Relaxed crystal structures

HfTiO4 (P21212), relaxed in r2SCANh:
{"group": "P2_12_12", "cell": {"a": 4.696, "b": 5.074, "c": 5.619}, "sites": [["Hf", "2a", 0, 0, 0.0808], ["Ti", "2b", 0, 0.5, 0.4275], ["O", "4c", 0.2187, 0.3396, 0.1473], ["O", "4c", 0.236, 0.8244, 0.3749]]}

Ti3GeO8 (P2/m), relaxed in r2SCANh:
{"group": "P2/m", "cell": {"a": 9.091, "b": 2.92, "c": 4.538, "beta": 90.27}, "sites": [["Ge", "1a", 0, 0, 0], ["Ti", "1d", 0.5, 0, 0], ["Ti", "2n", 0.2448, 0.5, 0.5013], ["O", "2m", 0.1459, 0, 0.2975], ["O", "2m", 0.6571, 0, 0.306], ["O", "2n", 0.4024, 0.5, 0.1975], ["O", "2n", 0.9051, 0.5, 0.1886]]}

Rb2TiCl4F2 (C2/m), relaxed in r2SCANh:
{"group": "C2/m", "cell": {"a": 9.391, "b": 9.976, "c": 6.744, "beta": 132.57}, "sites": [["Rb", "4g", 0, 0.2159, 0], ["Ti", "2c", 0, 0, 0.5], ["Cl", "4h", 0, 0.2377, 0.5], ["Cl", "4i", 0.2813, 0, 0.9628], ["F", "4i", 0.1418, 0, 0.4039]]}
